Relaxed structures from a DFT study of gaseous Sn(vinyl); name: vinyltin

They can include metastable forms and fragments. An ion may have rearranged or come apart. Learned potentials proposed many of the starting structures.

The neutral form of Sn(vinyl) (2 C, 3 H and 1 Sn atoms, doublet), relaxed in ωB97X-D3(BJ):
6
pbc="F F F"
Sn 0.984 -0.064 2.183
C -0.361 -0.391 -0.53
C 0.259 0.512 0.234
H -0.741 -0.16 -1.525
H -0.521 -1.412 -0.19
H 0.381 1.516 -0.172

The cation of Sn(vinyl) (2 C, 3 H and 1 Sn atoms, charge +1, singlet), relaxed in ωB97X-D3(BJ):
6
pbc="F F F"
Sn -1.949 0.621 0.795
C 0.363 -0.566 -0.085
C -0.059 0.708 -0.074
H 1.329 -0.877 -0.478
H -0.238 -1.399 0.306
H 0.553 1.513 -0.464

The anion of Sn(vinyl) (2 C, 3 H and 1 Sn atoms, charge -1, triplet), relaxed in ωB97X-D3(BJ):
6
pbc="F F F"
Sn -1.752 1.152 1.352
C 0.464 -0.623 -0.103
C -0.232 0.521 -0.116
H 1.205 -0.881 -0.866
H 0.322 -1.364 0.684
H -0.007 1.195 -0.95
